Relaxed structures: P4/mbm Hf3Ge2(110) on Pm-3m Pd3Sn(111)

3 cells of Hf3Ge2(110) on 4 of Pd3Sn(111), with [1-10] along [1-21]; the film is strained by +2.2% and −2.4% in the plane and +0.4% along its normal. The learned potential PET-MAD placed the film on the substrate, for up to three pairs of terminations. DFT then relaxed up to 6 Å on each side of the interface, with the rest of the substrate held and the rest of the film rigid, and the same atoms of each slab alone.

The interface (36 Ge, 54 Hf, 60 Pd and 20 Sn atoms), relaxed in r2SCAN+rVV10:
170
Lattice="0 9.781 0 -11.2941 0 0 0 0 38.4" pbc="T T F"
Sn -5.65 3.262 6.826
Sn -0.003 3.262 6.826
Sn -8.474 8.152 6.826
Sn -2.827 8.152 6.826
Pd -9.882 0.815 6.916
Pd -7.049 0.813 6.923
Pd -4.235 0.815 6.916
Pd -1.402 0.813 6.923
Pd -8.469 3.265 6.916
Pd -2.822 3.265 6.916
Pd -9.873 5.703 6.923
Pd -7.058 5.705 6.916
Pd -4.226 5.703 6.923
Pd -1.411 5.705 6.916
Pd -11.293 8.155 6.916
Pd -5.646 8.155 6.916
Sn -8.467 4.889 9.147
Sn -2.82 4.889 9.147
Sn -11.291 9.78 9.147
Sn -5.644 9.78 9.147
Pd -9.894 2.45 9.165
Pd -4.247 2.45 9.165
Pd -7.057 2.452 9.17
Pd -1.41 2.452 9.17
Pd -5.648 4.886 9.171
Pd -0.001 4.886 9.171
Pd -9.881 7.342 9.17
Pd -7.071 7.34 9.165
Pd -4.234 7.342 9.17
Pd -1.423 7.34 9.165
Pd -8.471 9.776 9.171
Pd -2.824 9.776 9.171
Sn -8.471 1.63 11.452
Pd -5.647 1.63 11.452
Sn -2.824 1.63 11.452
Pd 0 1.63 11.452
Pd -9.882 4.075 11.452
Pd -7.059 4.075 11.452
Pd -4.235 4.075 11.452
Pd -1.412 4.075 11.452
Pd -8.471 6.521 11.452
Sn -5.647 6.521 11.452
Pd -2.824 6.521 11.452
Sn 0 6.521 11.452
Pd -9.882 8.966 11.452
Pd -7.059 8.966 11.452
Pd -4.235 8.966 11.452
Pd -1.412 8.966 11.452
Pd -8.439 3.22 13.723
Sn -5.648 3.224 13.68
Pd -2.851 3.219 13.723
Pd -9.908 5.635 13.736
Pd -1.385 5.635 13.737
Pd -7.082 5.767 13.723
Pd -4.209 5.767 13.727
Pd -11.289 8.154 13.697
Sn -8.441 8.166 13.729
Sn -2.842 8.162 13.732
Pd -9.897 0.843 13.776
Pd -7.053 0.81 13.823
Pd -4.231 0.806 13.813
Pd -1.39 0.842 13.782
Sn -0.001 3.257 13.838
Pd -5.642 8.157 13.878
Sn -8.417 4.826 15.878
Sn -2.875 4.818 15.882
Pd -5.645 4.855 15.907
Pd -9.865 7.323 15.893
Pd -1.403 7.318 15.895
Pd -8.588 0.078 16.099
Pd -2.708 0.067 16.103
Sn 0.001 9.638 16.09
Sn -5.64 9.699 16.088
Pd -9.87 2.495 16.185
Pd -7.062 2.507 16.224
Pd -4.248 2.494 16.195
Pd -1.437 2.488 16.198
Pd -3.879 7.741 17.266
Pd -7.418 7.791 17.318
Pd -11.292 4.544 17.412
Ge -5.657 6.151 17.889
Ge -9.388 6.205 17.974
Ge -1.898 6.204 17.972
Hf -7.488 1.112 18.315
Hf -3.79 1.145 18.308
Hf -11.291 1.68 18.376
Hf -5.652 3.64 18.803
Hf -9.635 8.72 18.832
Hf -1.685 8.721 18.832
Hf -9.076 3.709 18.909
Hf -2.191 3.715 18.924
Hf -5.609 8.607 19.104
Hf -11.29 6.181 19.895
Hf -7.505 6.22 19.927
Hf -3.776 6.213 19.926
Ge -9.389 1.31 20.235
Ge -1.893 1.312 20.239
Ge -5.639 1.301 20.261
Hf -11.287 2.985 21.521
Hf -7.497 2.951 21.534
Hf -3.785 2.955 21.536
Ge -9.385 4.887 21.507
Ge -5.643 4.893 21.509
Ge -1.895 4.886 21.511
Ge -9.425 7.492 21.5
Ge -1.859 7.489 21.502
Hf -11.292 9.446 21.521
Hf -7.527 9.403 21.543
Hf -3.749 9.405 21.543
Ge -5.639 7.475 21.583
Ge -9.406 1.302 22.843
Ge -1.876 1.304 22.846
Ge -5.64 1.29 22.86
Hf -11.288 6.187 23.262
Hf -7.523 6.187 23.262
Hf -3.758 6.187 23.262
Hf -9.405 3.741 24.051
Hf -5.64 3.741 24.051
Hf -1.876 3.741 24.051
Hf -9.405 8.632 24.051
Hf -5.64 8.632 24.051
Hf -1.876 8.632 24.051
Hf -11.288 1.296 24.84
Hf -7.523 1.296 24.84
Hf -3.758 1.296 24.84
Ge -9.405 6.187 25.259
Ge -5.641 6.187 25.259
Ge -1.876 6.187 25.259
Ge -9.405 0.023 26.567
Ge -5.641 0.023 26.567
Ge -1.876 0.023 26.567
Ge -9.406 2.569 26.567
Ge -5.641 2.569 26.567
Ge -1.876 2.569 26.567
Hf -11.288 4.513 26.568
Hf -7.523 4.513 26.568
Hf -3.758 4.513 26.568
Hf -11.288 7.861 26.568
Hf -7.523 7.861 26.568
Hf -3.758 7.861 26.568
Ge -9.405 6.186 27.904
Ge -5.641 6.186 27.904
Ge -1.876 6.186 27.904
Hf -11.29 1.298 28.325
Hf -7.525 1.298 28.325
Hf -3.76 1.298 28.325
Hf -9.409 3.726 29.056
Hf -5.644 3.726 29.056
Hf -1.88 3.726 29.056
Hf -9.407 8.646 29.058
Hf -5.643 8.646 29.058
Hf -1.878 8.646 29.058
Hf -11.291 6.184 29.99
Hf -7.526 6.184 29.99
Hf -3.761 6.184 29.99
Ge -9.409 1.294 30.442
Ge -5.644 1.294 30.442
Ge -1.879 1.294 30.442
Hf -11.292 3.074 31.367
Hf -7.527 3.074 31.367
Hf -3.763 3.074 31.367
Hf -7.528 9.294 31.367
Hf -3.764 9.294 31.367
Hf 0.001 9.294 31.367
Ge -9.41 4.924 31.64
Ge -5.645 4.924 31.64
Ge -1.881 4.924 31.64
Ge -9.41 7.445 31.639
Ge -5.645 7.445 31.639
Ge -1.881 7.445 31.639

The strained slab of P4/mbm Hf3Ge2(110) alone (36 Ge and 54 Hf atoms), relaxed in r2SCAN+rVV10:
90
Lattice="0 9.781 0 -11.2941 0 0 0 0 26.88" pbc="T T F"
Ge -9.398 6.172 6.511
Ge -5.633 6.172 6.511
Ge -1.869 6.172 6.511
Hf -11.277 1.28 7.044
Hf -7.517 1.282 7.041
Hf -3.754 1.282 7.045
Hf -9.398 3.727 7.669
Hf -5.637 3.727 7.669
Hf -1.865 3.727 7.668
Hf -9.394 8.617 7.669
Hf -5.636 8.617 7.668
Hf -1.871 8.617 7.668
Hf -11.28 6.173 8.535
Hf -7.516 6.172 8.536
Hf -3.751 6.172 8.535
Ge -9.397 1.281 8.929
Ge -5.635 1.282 8.928
Ge -1.868 1.281 8.927
Hf -11.28 2.954 10.212
Hf -7.516 2.954 10.214
Hf -3.751 2.954 10.212
Ge -9.398 4.882 10.228
Ge -5.633 4.881 10.228
Ge -1.869 4.881 10.228
Ge -9.398 7.463 10.229
Ge -5.633 7.462 10.228
Ge -1.869 7.463 10.228
Hf -11.28 9.39 10.212
Hf -7.516 9.39 10.214
Hf -3.751 9.39 10.212
Ge -9.399 1.281 11.536
Ge -5.633 1.282 11.536
Ge -1.869 1.281 11.535
Hf -11.281 6.172 11.959
Hf -7.516 6.172 11.959
Hf -3.751 6.172 11.959
Hf -9.398 3.727 12.748
Hf -5.633 3.727 12.748
Hf -1.869 3.727 12.748
Hf -9.398 8.617 12.748
Hf -5.633 8.617 12.748
Hf -1.868 8.617 12.748
Hf -11.281 1.281 13.538
Hf -7.516 1.281 13.538
Hf -3.751 1.281 13.538
Ge -9.398 6.172 13.956
Ge -5.633 6.172 13.956
Ge -1.869 6.172 13.956
Ge -9.398 0.008 15.264
Ge -5.633 0.008 15.264
Ge -1.869 0.008 15.264
Ge -9.399 2.554 15.264
Ge -5.634 2.554 15.264
Ge -1.869 2.554 15.264
Hf -11.281 4.498 15.265
Hf -7.516 4.498 15.265
Hf -3.751 4.498 15.265
Hf -11.281 7.846 15.265
Hf -7.516 7.846 15.265
Hf -3.751 7.846 15.265
Ge -9.398 6.172 16.601
Ge -5.633 6.172 16.601
Ge -1.869 6.172 16.601
Hf -11.282 1.283 17.022
Hf -7.518 1.283 17.022
Hf -3.753 1.283 17.022
Hf -9.402 3.712 17.754
Hf -5.637 3.712 17.754
Hf -1.873 3.712 17.754
Hf -9.4 8.631 17.755
Hf -5.635 8.631 17.755
Hf -1.871 8.631 17.755
Hf -11.284 6.169 18.687
Hf -7.519 6.169 18.687
Hf -3.754 6.169 18.687
Ge -9.402 1.279 19.139
Ge -5.637 1.279 19.139
Ge -1.872 1.279 19.139
Hf -11.285 3.06 20.064
Hf -7.52 3.06 20.064
Hf -3.756 3.06 20.064
Hf -11.286 9.279 20.064
Hf -7.521 9.279 20.064
Hf -3.757 9.279 20.064
Ge -9.403 4.909 20.337
Ge -5.638 4.909 20.337
Ge -1.873 4.909 20.337
Ge -9.403 7.43 20.337
Ge -5.638 7.43 20.337
Ge -1.873 7.43 20.337

The interface (36 Ge, 54 Hf, 60 Pd and 20 Sn atoms), relaxed in r2SCAN+rVV10:
170
Lattice="0 9.781 0 -11.2941 0 0 0 0 38.4" pbc="T T F"
Sn -5.65 3.262 6.588
Sn -0.003 3.262 6.588
Sn -8.474 8.152 6.588
Sn -2.827 8.152 6.588
Pd -9.882 0.815 6.678
Pd -7.049 0.813 6.685
Pd -4.235 0.815 6.678
Pd -1.402 0.813 6.685
Pd -8.469 3.265 6.678
Pd -2.822 3.265 6.678
Pd -9.873 5.703 6.685
Pd -7.058 5.705 6.678
Pd -4.226 5.703 6.685
Pd -1.411 5.705 6.678
Pd -11.293 8.155 6.678
Pd -5.646 8.155 6.678
Pd -9.894 2.45 8.928
Pd -4.247 2.45 8.928
Pd -7.057 2.452 8.932
Pd -1.41 2.452 8.932
Sn -8.467 4.889 8.91
Pd -5.648 4.886 8.933
Sn -2.82 4.889 8.91
Pd -0.001 4.886 8.933
Pd -9.881 7.342 8.932
Pd -7.071 7.34 8.928
Pd -4.234 7.342 8.932
Pd -1.423 7.34 8.928
Sn -11.291 9.78 8.91
Pd -8.471 9.776 8.933
Sn -5.644 9.78 8.91
Pd -2.824 9.776 8.933
Sn -8.471 1.63 11.214
Pd -5.647 1.63 11.214
Sn -2.824 1.63 11.214
Pd 0 1.63 11.214
Pd -9.882 4.075 11.214
Pd -7.059 4.075 11.214
Pd -4.235 4.075 11.214
Pd -1.412 4.075 11.214
Pd -8.471 6.521 11.214
Sn -5.647 6.521 11.214
Pd -2.824 6.521 11.214
Sn 0 6.521 11.214
Pd -9.882 8.966 11.214
Pd -7.059 8.966 11.214
Pd -4.235 8.966 11.214
Pd -1.412 8.966 11.214
Pd -0.011 8.107 13.412
Pd -9.844 0.761 13.523
Pd -7.084 0.81 13.542
Pd -4.231 0.817 13.491
Pd -1.444 0.819 13.463
Sn -5.646 3.238 13.522
Sn -11.265 3.282 13.511
Pd -2.824 3.262 13.495
Pd -7.049 5.689 13.542
Pd -4.223 5.705 13.534
Pd -5.657 8.115 13.514
Sn -2.827 8.157 13.454
Pd -8.499 3.237 13.565
Pd -1.373 5.644 13.559
Pd -9.892 5.699 13.609
Sn -8.467 8.135 13.558
Sn -5.63 0.002 15.639
Sn -0.08 9.758 15.571
Sn -8.458 4.893 15.744
Pd -1.4 7.345 15.745
Pd -1.364 2.436 15.768
Sn -2.783 4.882 15.788
Pd -2.834 0.021 15.946
Pd -9.93 2.289 15.894
Pd -4.147 2.462 15.876
Pd -5.579 4.917 15.917
Pd -4.187 7.332 15.864
Pd -9.972 7.479 15.86
Pd -7.058 2.504 15.954
Pd -7.041 7.278 15.953
Pd -8.354 0.015 16.252
Pd -11.235 4.915 16.436
Ge -3.436 1.309 18.136
Ge -3.431 8.521 18.096
Ge -10.91 1.346 18.164
Ge -7.157 1.307 18.206
Hf -9.012 3.275 18.227
Hf -5.32 3.281 18.183
Hf -5.33 6.542 18.173
Hf -9.008 6.564 18.217
Hf -1.529 6.564 18.241
Ge -10.892 8.503 18.167
Ge -7.159 8.531 18.182
Hf -1.542 3.271 18.258
Ge -10.919 4.919 19.346
Ge -7.167 4.92 19.417
Ge -3.425 4.923 19.387
Hf -9.05 0.03 19.826
Hf -5.29 0.028 19.838
Hf -1.509 0.026 19.791
Hf -10.917 2.482 20.648
Hf -3.419 2.47 20.637
Hf -10.913 7.367 20.645
Hf -3.409 7.373 20.629
Hf -7.171 2.475 20.667
Hf -7.181 7.369 20.662
Hf -9.051 4.923 21.434
Hf -5.287 4.923 21.438
Hf -1.522 4.924 21.408
Ge -10.939 0.034 21.844
Ge -3.389 0.028 21.84
Ge -7.17 0.03 21.857
Hf -9.05 1.706 23.155
Hf -5.286 1.706 23.155
Hf -1.521 1.706 23.155
Ge -10.933 3.65 23.155
Ge -7.168 3.65 23.155
Ge -3.403 3.65 23.155
Ge -10.933 6.196 23.155
Ge -7.168 6.196 23.155
Ge -3.404 6.196 23.155
Hf -9.05 8.139 23.155
Hf -5.286 8.139 23.155
Hf -1.521 8.139 23.155
Ge -10.933 0.033 24.464
Ge -7.168 0.033 24.464
Ge -3.403 0.033 24.464
Hf -9.05 4.923 24.882
Hf -5.286 4.923 24.882
Hf -1.521 4.923 24.882
Hf -10.932 2.478 25.671
Hf -7.168 2.478 25.671
Hf -3.403 2.478 25.671
Hf -10.932 7.368 25.671
Hf -7.168 7.368 25.671
Hf -3.403 7.368 25.671
Hf -9.05 0.033 26.46
Hf -5.286 0.033 26.46
Hf -1.521 0.033 26.46
Ge -10.933 4.923 26.87
Ge -7.168 4.923 26.87
Ge -3.404 4.923 26.87
Ge -10.932 1.32 28.186
Ge -7.167 1.32 28.186
Ge -3.403 1.32 28.186
Hf -9.05 3.248 28.177
Hf -5.286 3.248 28.177
Hf -1.521 3.248 28.177
Hf -9.052 6.601 28.175
Hf -5.287 6.601 28.175
Hf -1.522 6.601 28.175
Ge -10.934 8.526 28.186
Ge -7.169 8.526 28.186
Ge -3.404 8.526 28.186
Ge -10.934 4.923 29.448
Ge -7.17 4.923 29.448
Ge -3.405 4.923 29.448
Hf -9.052 0.034 29.858
Hf -5.287 0.034 29.858
Hf -1.523 0.034 29.858
Hf -10.938 2.48 30.774
Hf -7.173 2.48 30.774
Hf -3.409 2.48 30.774
Hf -10.931 7.362 30.773
Hf -7.166 7.362 30.773
Hf -3.402 7.362 30.773
Hf -9.055 4.922 31.319
Hf -5.29 4.922 31.319
Hf -1.525 4.922 31.319
Ge -10.937 0.032 31.876
Ge -7.172 0.032 31.876
Ge -3.407 0.032 31.876

The strained slab of P4/mbm Hf3Ge2(110) alone (36 Ge and 54 Hf atoms), relaxed in r2SCAN+rVV10:
90
Lattice="0 9.781 0 -11.2941 0 0 0 0 26.88" pbc="T T F"
Ge -10.941 1.3 6.528
Ge -7.176 1.3 6.528
Ge -3.411 1.3 6.528
Ge -10.941 8.533 6.528
Ge -7.176 8.533 6.528
Ge -3.411 8.533 6.528
Hf -9.058 3.143 6.795
Hf -5.294 3.143 6.795
Hf -1.529 3.143 6.795
Hf -9.058 6.689 6.795
Hf -5.294 6.689 6.795
Hf -1.529 6.689 6.795
Ge -10.941 4.916 7.738
Ge -7.176 4.916 7.738
Ge -3.411 4.917 7.738
Hf -9.058 0.026 8.195
Hf -5.293 0.026 8.195
Hf -1.529 0.026 8.195
Hf -10.941 2.472 9.127
Hf -7.176 2.472 9.127
Hf -3.41 2.472 9.127
Hf -10.941 7.361 9.127
Hf -7.176 7.361 9.127
Hf -3.411 7.361 9.127
Hf -9.058 4.916 9.883
Hf -5.294 4.916 9.883
Hf -1.529 4.916 9.883
Ge -10.941 0.026 10.288
Ge -7.176 0.026 10.287
Ge -3.411 0.026 10.288
Hf -9.058 1.7 11.617
Hf -5.293 1.7 11.617
Hf -1.528 1.7 11.617
Ge -10.94 3.643 11.617
Ge -7.175 3.643 11.617
Ge -3.411 3.643 11.617
Ge -10.941 6.19 11.617
Ge -7.176 6.19 11.617
Ge -3.411 6.19 11.617
Hf -9.058 8.133 11.618
Hf -5.293 8.133 11.618
Hf -1.528 8.133 11.618
Ge -10.94 0.026 12.926
Ge -7.175 0.026 12.926
Ge -3.411 0.026 12.926
Hf -9.058 4.917 13.344
Hf -5.293 4.917 13.344
Hf -1.528 4.917 13.344
Hf -10.94 2.471 14.133
Hf -7.175 2.471 14.133
Hf -3.41 2.471 14.133
Hf -10.94 7.362 14.133
Hf -7.175 7.362 14.133
Hf -3.41 7.362 14.133
Hf -9.058 0.026 14.923
Hf -5.293 0.026 14.923
Hf -1.528 0.026 14.923
Ge -10.94 4.916 15.333
Ge -7.176 4.916 15.333
Ge -3.411 4.916 15.333
Ge -10.94 1.314 16.648
Ge -7.175 1.314 16.648
Ge -3.41 1.314 16.648
Hf -9.058 3.242 16.639
Hf -5.293 3.242 16.639
Hf -1.529 3.242 16.639
Hf -9.059 6.595 16.637
Hf -5.294 6.595 16.637
Hf -1.53 6.595 16.637
Ge -10.941 8.52 16.648
Ge -7.176 8.52 16.648
Ge -3.412 8.52 16.648
Ge -10.942 4.917 17.91
Ge -7.177 4.917 17.91
Ge -3.412 4.917 17.91
Hf -9.06 0.028 18.321
Hf -5.295 0.028 18.321
Hf -1.53 0.028 18.321
Hf -10.945 2.474 19.236
Hf -7.181 2.474 19.236
Hf -3.416 2.474 19.236
Hf -10.938 7.356 19.235
Hf -7.174 7.356 19.235
Hf -3.409 7.356 19.235
Hf -9.062 4.916 19.781
Hf -5.297 4.916 19.781
Hf -1.533 4.916 19.781
Ge -10.944 0.026 20.338
Ge -7.18 0.026 20.338
Ge -3.415 0.026 20.338

The interface (36 Ge, 54 Hf, 60 Pd and 20 Sn atoms), relaxed in r2SCAN+rVV10:
170
Lattice="0 9.781 0 -11.2941 0 0 0 0 40.32" pbc="T T F"
Sn -5.65 3.262 7.267
Sn -0.003 3.262 7.267
Sn -8.474 8.152 7.267
Sn -2.827 8.152 7.267
Pd -9.882 0.815 7.357
Pd -7.049 0.813 7.364
Pd -4.235 0.815 7.357
Pd -1.402 0.813 7.364
Pd -8.469 3.265 7.357
Pd -2.822 3.265 7.357
Pd -9.873 5.703 7.364
Pd -7.058 5.705 7.357
Pd -4.226 5.703 7.364
Pd -1.411 5.705 7.357
Pd -11.293 8.155 7.357
Pd -5.646 8.155 7.357
Pd -9.894 2.45 9.607
Pd -4.247 2.45 9.607
Pd -7.057 2.452 9.611
Pd -1.41 2.452 9.611
Sn -8.467 4.889 9.588
Pd -5.648 4.886 9.612
Sn -2.82 4.889 9.588
Pd -0.001 4.886 9.612
Pd -9.881 7.342 9.611
Pd -7.071 7.34 9.607
Pd -4.234 7.342 9.611
Pd -1.423 7.34 9.607
Sn -11.291 9.78 9.588
Pd -8.471 9.776 9.612
Sn -5.644 9.78 9.588
Pd -2.824 9.776 9.612
Sn -8.471 1.63 11.893
Pd -5.647 1.63 11.893
Sn -2.824 1.63 11.893
Pd 0 1.63 11.893
Pd -9.882 4.075 11.893
Pd -7.059 4.075 11.893
Pd -4.235 4.075 11.893
Pd -1.412 4.075 11.893
Pd -8.471 6.521 11.893
Sn -5.647 6.521 11.893
Pd -2.824 6.521 11.893
Sn 0 6.521 11.893
Pd -9.882 8.966 11.893
Pd -7.059 8.966 11.893
Pd -4.235 8.966 11.893
Pd -1.412 8.966 11.893
Pd -9.837 0.836 14.124
Pd -7.087 0.887 14.12
Pd -4.239 0.893 14.072
Pd -1.436 0.868 14.128
Sn -0.057 3.297 14.142
Sn -8.52 7.979 14.095
Pd -5.674 8.014 14.12
Sn -5.694 3.297 14.23
Pd -2.84 3.298 14.179
Sn -2.834 8.011 14.175
Pd -0.047 8.035 14.197
Pd -8.514 3.259 14.297
Pd -9.945 5.653 14.318
Pd -4.263 5.646 14.394
Pd -7.101 5.653 14.419
Pd -1.455 5.649 14.65
Sn -5.65 9.661 16.039
Sn -11.251 0.024 16.101
Pd -2.924 0.029 16.262
Pd -8.379 9.483 16.253
Pd -4.261 2.543 16.462
Pd -1.504 2.781 16.544
Pd -10.108 2.532 16.616
Sn -8.625 4.72 16.582
Pd -7.196 2.341 16.746
Pd -9.822 7.11 16.806
Sn -3.041 5.027 16.866
Pd -4.711 7.139 16.856
Pd -1.42 7.438 16.969
Pd -0.268 5.103 18.035
Pd -7.076 6.196 18.08
Ge -7.098 8.673 18.288
Hf -1.502 0.864 18.42
Ge -10.898 8.591 18.45
Ge -3.324 8.561 18.357
Hf -9.019 0.95 18.457
Hf -5.17 1.005 18.542
Pd -5.143 4.196 18.7
Ge -10.918 2.693 19.284
Ge -7.141 2.608 19.415
Ge -3.269 2.595 19.48
Hf -8.974 7.391 19.842
Hf -5.229 7.425 19.906
Hf -1.474 7.369 19.913
Hf -10.92 5.018 20.626
Hf -7.064 5.031 20.613
Hf -3.375 5.006 20.622
Hf -7.106 0.126 20.721
Hf -10.899 0.157 20.732
Hf -3.345 0.119 20.752
Hf -9.009 2.579 21.45
Hf -5.225 2.554 21.499
Hf -1.463 2.577 21.501
Ge -10.867 7.445 21.879
Ge -3.352 7.427 21.903
Ge -7.121 7.453 21.889
Hf -8.998 5.776 23.146
Ge -10.873 1.304 23.22
Ge -7.121 1.301 23.213
Ge -3.35 1.3 23.228
Ge -10.876 3.846 23.184
Ge -7.118 3.844 23.171
Ge -3.35 3.849 23.189
Hf -5.236 5.783 23.184
Hf -1.464 5.778 23.167
Hf -9.001 9.116 23.206
Hf -5.234 9.125 23.218
Hf -1.461 9.122 23.21
Ge -10.879 7.452 24.505
Ge -7.115 7.452 24.505
Ge -3.35 7.452 24.505
Hf -8.997 2.561 24.922
Hf -5.232 2.561 24.922
Hf -1.468 2.561 24.922
Hf -10.879 0.116 25.712
Hf -7.114 0.116 25.712
Hf -3.35 0.116 25.712
Hf -10.879 5.006 25.712
Hf -7.114 5.006 25.712
Hf -3.35 5.006 25.712
Hf -8.997 7.452 26.501
Hf -5.232 7.452 26.501
Hf -1.468 7.452 26.501
Ge -10.879 2.561 26.92
Ge -7.115 2.561 26.92
Ge -3.35 2.561 26.92
Hf -8.997 0.9 28.185
Hf -5.232 0.9 28.185
Hf -1.468 0.9 28.185
Hf -8.998 4.248 28.238
Hf -5.233 4.248 28.238
Hf -1.469 4.248 28.238
Ge -10.88 6.167 28.244
Ge -7.115 6.167 28.244
Ge -3.351 6.167 28.244
Ge -10.879 8.71 28.199
Ge -7.114 8.71 28.199
Ge -3.349 8.71 28.199
Ge -10.882 2.594 29.524
Ge -7.117 2.594 29.524
Ge -3.352 2.594 29.524
Hf -8.999 7.442 29.956
Hf -5.234 7.442 29.956
Hf -1.47 7.442 29.956
Hf -10.883 0.111 30.634
Hf -7.119 0.111 30.634
Hf -3.354 0.111 30.634
Hf -10.883 5.026 30.834
Hf -7.118 5.026 30.834
Hf -3.353 5.026 30.834
Hf -9.001 2.464 31.477
Hf -5.236 2.464 31.477
Hf -1.472 2.464 31.477
Ge -10.883 7.482 32.017
Ge -7.118 7.482 32.017
Ge -3.354 7.482 32.017
Hf -9.002 9.222 32.961
Hf -5.237 9.222 32.961
Hf -1.473 9.222 32.961
Ge -10.883 1.357 33.111
Ge -7.119 1.357 33.111
Ge -3.354 1.357 33.111

The strained slab of P4/mbm Hf3Ge2(110) alone (36 Ge and 54 Hf atoms), relaxed in r2SCAN+rVV10:
90
Lattice="0 9.781 0 -11.2941 0 0 0 0 28" pbc="T T F"
Ge -10.909 8.682 6.512
Ge -7.144 8.681 6.512
Ge -3.38 8.681 6.512
Hf -9.026 0.823 6.73
Hf -5.262 0.822 6.73
Hf -1.498 0.822 6.73
Ge -10.909 2.56 7.692
Ge -7.144 2.56 7.692
Ge -3.38 2.56 7.692
Hf -9.027 7.553 8.159
Hf -5.262 7.551 8.16
Hf -1.497 7.552 8.159
Hf -10.907 5.005 8.878
Hf -7.153 5.004 8.879
Hf -3.374 5.004 8.879
Hf -10.909 0.123 9.047
Hf -7.143 0.122 9.047
Hf -3.38 0.122 9.047
Hf -9.027 2.573 9.748
Hf -5.262 2.576 9.747
Hf -1.497 2.574 9.748
Ge -10.909 7.429 10.168
Ge -7.145 7.428 10.167
Ge -3.38 7.428 10.167
Ge -10.909 1.304 11.511
Ge -7.144 1.304 11.511
Ge -3.38 1.304 11.511
Ge -10.909 3.851 11.458
Ge -7.145 3.851 11.458
Ge -3.379 3.852 11.458
Hf -9.027 5.781 11.456
Hf -5.262 5.781 11.455
Hf -1.497 5.781 11.456
Hf -9.027 9.12 11.501
Hf -5.262 9.12 11.501
Hf -1.497 9.12 11.501
Ge -10.909 7.453 12.791
Ge -7.144 7.453 12.791
Ge -3.38 7.453 12.791
Hf -9.027 2.563 13.209
Hf -5.262 2.563 13.209
Hf -1.497 2.563 13.209
Hf -10.909 0.117 13.999
Hf -7.144 0.117 13.999
Hf -3.379 0.117 13.999
Hf -10.909 5.008 13.998
Hf -7.144 5.008 13.998
Hf -3.379 5.008 13.998
Hf -9.027 7.453 14.788
Hf -5.262 7.453 14.788
Hf -1.497 7.453 14.788
Ge -10.909 2.562 15.206
Ge -7.144 2.562 15.206
Ge -3.38 2.562 15.206
Hf -9.027 0.901 16.472
Hf -5.262 0.901 16.472
Hf -1.497 0.901 16.472
Hf -9.028 4.249 16.524
Hf -5.263 4.249 16.524
Hf -1.498 4.249 16.524
Ge -10.91 6.169 16.53
Ge -7.145 6.169 16.53
Ge -3.38 6.169 16.53
Ge -10.908 8.711 16.485
Ge -7.144 8.711 16.485
Ge -3.379 8.711 16.485
Ge -10.911 2.595 17.811
Ge -7.146 2.595 17.811
Ge -3.382 2.595 17.811
Hf -9.029 7.443 18.243
Hf -5.264 7.443 18.243
Hf -1.499 7.443 18.243
Hf -10.913 0.112 18.921
Hf -7.148 0.112 18.921
Hf -3.383 0.112 18.921
Hf -10.912 5.028 19.12
Hf -7.148 5.028 19.12
Hf -3.383 5.028 19.12
Hf -9.031 2.466 19.763
Hf -5.266 2.466 19.763
Hf -1.501 2.466 19.763
Ge -10.913 7.483 20.303
Ge -7.148 7.483 20.303
Ge -3.383 7.483 20.303
Hf -9.032 9.223 21.248
Hf -5.267 9.223 21.248
Hf -1.502 9.223 21.248
Ge -10.913 1.358 21.397
Ge -7.148 1.358 21.397
Ge -3.384 1.358 21.397
